Relaxed structures: NaBe4As3

One point defect at a time was put into NaBe4As3: As vacancy (8-fold site); As vacancy (4-fold site); O interstitial. The perfect cell has 32 atoms. Its lattice was held, and the atoms relaxed.

NaBe4As3 (R-3m), relaxed in BEEF-vdW (VASP):
{"group": "R-3m", "cell": {"a": 3.793, "c": 31.354}, "sites": [["As", "3b", 0, 0, 0.5], ["As", "6c", 0, 0, 0.2672], ["Be", "6c", 0, 0, 0.1976], ["Be", "6c", 0, 0, 0.4179], ["Na", "3a", 0, 0, 0]]}

A neutral As vacancy (8-fold site) in NaBe4As3 (R-3m), 32-atom cell, relaxed in r2SCAN (VASP):
31
Lattice="-3.779 6.5454 0 -3.779 -6.5454 0 3.779 -2.1818 10.3621" pbc="T T T"
Na -1.949 3.292 0.046
Na -3.791 6.482 0.046
As -3.63 -2.153 2.081
As -1.826 1.126 2.106
As -5.567 1.203 2.081
Be -5.426 -0.952 2.612
Be -3.693 -4.316 2.725
Be -1.758 -1.045 2.786
Be -3.672 2.27 2.786
As -3.546 4.496 2.755
Be -1.988 -5.66 4.302
Be -4.005 -2.167 4.302
Be -2.021 1.013 4.303
Be 1.483 -1.327 4.832
As -0.104 2.12 5.143
As -0.15 -4.498 5.181
As -2.08 -1.157 5.181
Be -4.233 -0.264 5.714
Be -0.048 -0.093 6.031
Be -1.992 3.275 6.031
Be -1.939 -3.303 6.05
Be 1.699 -1.203 7.272
Be -0.088 -4.422 7.64
Be -1.983 -1.141 7.64
Be -0.057 2.147 7.582
As -0.194 -6.659 7.979
As 1.822 -3.334 8.222
As -0.085 -0.03 8.222
As -1.957 -3.313 8.258
Na 1.744 -5.54 10.218
Na 0.028 -2.167 10.332

A neutral As vacancy (8-fold site) in NaBe4As3 (R-3m), 32-atom cell, relaxed in PBEsol (VASP):
31
Lattice="-3.758 6.509 0 -3.758 -6.509 0 3.758 -2.1697 10.3468" pbc="T T T"
Na -1.926 3.293 0.072
Na -3.747 6.447 0.072
As -3.587 -2.132 2.077
As -1.784 1.138 2.138
As -5.517 1.212 2.077
Be -5.355 -0.924 2.702
Be -3.643 -4.275 2.769
Be -1.74 -1.026 2.806
Be -3.636 2.259 2.806
As -3.514 4.479 2.823
Be -2.018 -5.654 4.288
Be -4.025 -2.178 4.288
Be -2.05 0.984 4.331
Be 1.461 -1.328 4.827
As -0.128 2.094 5.14
As -0.184 -4.47 5.171
As -2.083 -1.182 5.171
Be -4.247 -0.284 5.627
Be -0.056 -0.124 6.006
Be -2.013 3.265 6.006
Be -1.97 -3.309 6.064
Be 1.683 -1.2 7.173
Be -0.045 2.142 7.529
Be -0.072 -4.377 7.593
Be -1.946 -1.131 7.593
As -0.187 -6.619 7.897
As 1.833 -3.291 8.204
As -0.054 -0.024 8.204
As -1.936 -3.289 8.265
Na 1.719 -5.518 10.177
Na 0.047 -2.144 10.33

A neutral As vacancy (8-fold site) in NaBe4As3 (R-3m), 32-atom cell, relaxed in BEEF-vdW (VASP):
31
Lattice="-3.7927 6.5691 0 -3.7927 -6.5691 0 3.7927 -2.1897 10.4514" pbc="T T T"
Na -1.975 3.325 0.059
Na -3.795 6.478 0.059
As -3.634 -2.151 2.106
As -5.574 1.21 2.106
As -1.805 1.146 2.151
Be -5.422 -0.943 2.744
Be -3.677 -4.314 2.802
Be -1.762 -1.035 2.835
Be -3.672 2.274 2.835
As -3.56 4.512 2.805
Be -2.018 -5.72 4.336
Be -4.065 -2.175 4.336
Be -2.058 1 4.36
Be 1.489 -1.332 4.895
As -0.176 -4.513 5.225
As -2.098 -1.183 5.225
As -0.124 2.116 5.189
Be -4.271 -0.278 5.698
Be -1.977 -3.333 6.124
Be -0.028 -0.117 6.076
Be -2.01 3.316 6.076
Be 1.702 -1.209 7.242
Be -0.049 2.16 7.598
Be -0.074 -4.419 7.668
Be -1.966 -1.142 7.668
As -0.185 -6.678 7.991
As -1.956 -3.321 8.338
As 1.846 -3.329 8.287
As -0.063 -0.024 8.287
Na 1.731 -5.572 10.309
Na 0.037 -2.17 10.415

A neutral As vacancy (4-fold site) in NaBe4As3 (R-3m), 32-atom cell, spin-polarized, relaxed in r2SCAN (VASP):
{"group": "R3m", "cell": {"a": 7.558, "c": 31.086}, "sites": [["As", "3a", 0, 0, 0.2654], ["As", "3a", 0, 0, 0.501], ["As", "9b", 0.0006, 0.5003, 0.2674], ["As", "9b", 0.0084, 0.5042, 0.4974], ["As", "9b", 0.1686, 0.3372, 0.0666], ["Be", "3a", 0, 0, 0.1928], ["Be", "3a", 0, 0, 0.4214], ["Be", "3a", 0, 0, 0.5849], ["Be", "3a", 0, 0, 0.7627], ["Be", "9b", 0.0002, 0.5001, 0.5892], ["Be", "9b", 0.004, 0.502, 0.8042], ["Be", "9b", 0.1706, 0.3411, 0.5292], ["Be", "9b", 0.1752, 0.3504, 0.7561], ["Na", "3a", 0, 0, 0.0017], ["Na", "9b", 0.1685, 0.3371, 0.336]]}

A neutral As vacancy (4-fold site) in NaBe4As3 (R-3m), 32-atom cell, spin-polarized, relaxed in PBEsol (VASP):
{"group": "R3m", "cell": {"a": 7.516, "c": 31.04}, "sites": [["As", "3a", 0, 0, 0.4986], ["As", "3a", 0, 0, 0.7359], ["As", "9b", 0.0039, 0.502, 0.2659], ["As", "9b", 0.167, 0.3341, 0.0654], ["As", "9b", 0.1739, 0.3478, 0.8356], ["Be", "3a", 0, 0, 0.2307], ["Be", "3a", 0, 0, 0.4176], ["Be", "3a", 0, 0, 0.5775], ["Be", "3a", 0, 0, 0.8077], ["Be", "9b", 0.004, 0.502, 0.8027], ["Be", "9b", 0.0113, 0.5056, 0.5773], ["Be", "9b", 0.1674, 0.3348, 0.7493], ["Be", "9b", 0.1697, 0.3393, 0.5283], ["Na", "3a", 0, 0, 0.9986], ["Na", "9b", 0.0019, 0.5009, 0.9974]]}

A neutral As vacancy (4-fold site) in NaBe4As3 (R-3m), 32-atom cell, spin-polarized, relaxed in BEEF-vdW (VASP):
{"group": "R3m", "cell": {"a": 7.585, "c": 31.354}, "sites": [["As", "3a", 0, 0, 0.2642], ["As", "3a", 0, 0, 0.5014], ["As", "9b", 0.0009, 0.5005, 0.2677], ["As", "9b", 0.0119, 0.506, 0.4978], ["As", "9b", 0.1686, 0.3372, 0.0675], ["Be", "3a", 0, 0, 0.1919], ["Be", "3a", 0, 0, 0.4232], ["Be", "3a", 0, 0, 0.5831], ["Be", "3a", 0, 0, 0.7609], ["Be", "9b", 0.0008, 0.5004, 0.5859], ["Be", "9b", 0.0069, 0.5035, 0.8049], ["Be", "9b", 0.1691, 0.3382, 0.5302], ["Be", "9b", 0.1736, 0.3472, 0.7568], ["Na", "3a", 0, 0, 0.0013], ["Na", "9b", 0.1676, 0.3352, 0.3364]]}

A neutral O interstitial in NaBe4As3 (R-3m), 32-atom cell, relaxed in r2SCAN (VASP):
33
Lattice="-3.779 6.5454 0 -3.779 -6.5454 0 3.779 -2.1818 10.3621" pbc="T T T"
Na -3.852 0.042 0.09
O -2.528 -5.086 1.113
Be -3.65 -4.438 1.899
As -3.671 -2.259 2.046
As -1.769 1.036 2.046
As -3.702 4.319 1.972
Be -1.805 -1.139 2.56
As -5.305 0.881 2.568
Be -5.564 -1.312 2.652
Be -3.535 2.202 2.652
Be -3.782 -2.23 4.224
Be 0.002 -2.183 4.153
Be -1.849 1.118 4.224
Be -2.094 -5.336 4.659
As -1.878 -1.098 5.118
As 0.021 -4.307 5.232
As 1.851 -1.138 5.232
As -0.167 2.278 5.343
Be -3.788 0.005 6.04
Be -1.925 -3.22 6.141
Be -0.063 0.005 6.141
Be -2.011 3.343 6.404
Be -0.067 2.22 7.771
Be 0.014 -4.339 7.877
Be -1.881 -1.096 7.874
Be 1.876 -1.116 7.877
As -0.002 -6.545 8.223
As -1.9 -3.276 8.311
As -0.002 0.01 8.311
As 1.856 -3.253 8.539
Na -1.871 -5.466 10.297
Na -3.714 -2.224 10.307
Na -1.82 1.056 10.307

A neutral O interstitial in NaBe4As3 (R-3m), 32-atom cell, relaxed in PBEsol (VASP):
33
Lattice="-3.758 6.509 0 -3.758 -6.509 0 3.758 -2.1697 10.3468" pbc="T T T"
Na -3.877 0.069 0.098
O -2.461 -5.088 1.131
Be -3.572 -4.446 1.969
As -3.635 -2.252 2.037
As -1.746 1.019 2.037
As -3.673 4.29 1.957
Be -1.784 -1.139 2.602
As -5.249 0.861 2.635
Be -5.527 -1.335 2.715
Be -3.486 2.199 2.715
Be 0.006 -2.173 4.132
Be -3.757 -2.186 4.211
Be -1.864 1.092 4.211
Be -2.118 -5.286 4.709
As -1.857 -1.097 5.112
As 0.006 -4.276 5.231
As 1.827 -1.122 5.231
As -0.234 2.305 5.312
Be -3.765 0.004 6.01
Be -1.956 -3.218 6.12
Be -0.07 0.048 6.12
Be -2.016 3.334 6.432
Be -1.858 -1.097 7.745
Be -0.088 2.22 7.725
Be 0.018 -4.315 7.796
Be 1.867 -1.113 7.796
As 0.009 -6.514 8.189
As -1.893 -3.265 8.282
As 0.002 0.017 8.282
As 1.83 -3.226 8.556
Na -1.83 -5.452 10.275
Na -3.683 -2.203 10.284
Na -1.813 1.037 10.284

A neutral O interstitial in NaBe4As3 (R-3m), 32-atom cell, relaxed in BEEF-vdW (VASP):
33
Lattice="-3.7927 6.5691 0 -3.7927 -6.5691 0 3.7927 -2.1897 10.4514" pbc="T T T"
Na -3.916 0.071 0.114
O -2.499 -5.126 1.167
Be -3.64 -4.468 1.947
As -3.7 4.326 1.977
As -3.674 -2.263 2.051
As -1.773 1.029 2.051
Be -1.796 -1.153 2.626
Be -5.576 -1.34 2.734
As -5.304 0.873 2.688
Be -3.524 2.215 2.734
Be -3.794 -2.215 4.239
Be 0.002 -2.191 4.16
Be -1.875 1.109 4.239
Be -2.123 -5.343 4.783
As -1.883 -1.103 5.15
As 0.022 -4.304 5.291
As 1.842 -1.151 5.291
As -0.226 2.32 5.362
Be -3.809 0.009 6.062
Be -1.964 -3.239 6.175
Be -0.073 0.036 6.175
Be -2.023 3.358 6.52
Be -0.09 2.242 7.796
Be 0.023 -4.351 7.89
Be -1.879 -1.105 7.853
Be 1.884 -1.129 7.89
As 0.006 -6.573 8.258
As -1.91 -3.292 8.353
As 0 0.015 8.353
As 1.852 -3.259 8.654
Na -1.854 -5.499 10.363
Na -3.701 -2.234 10.396
Na -1.812 1.038 10.396
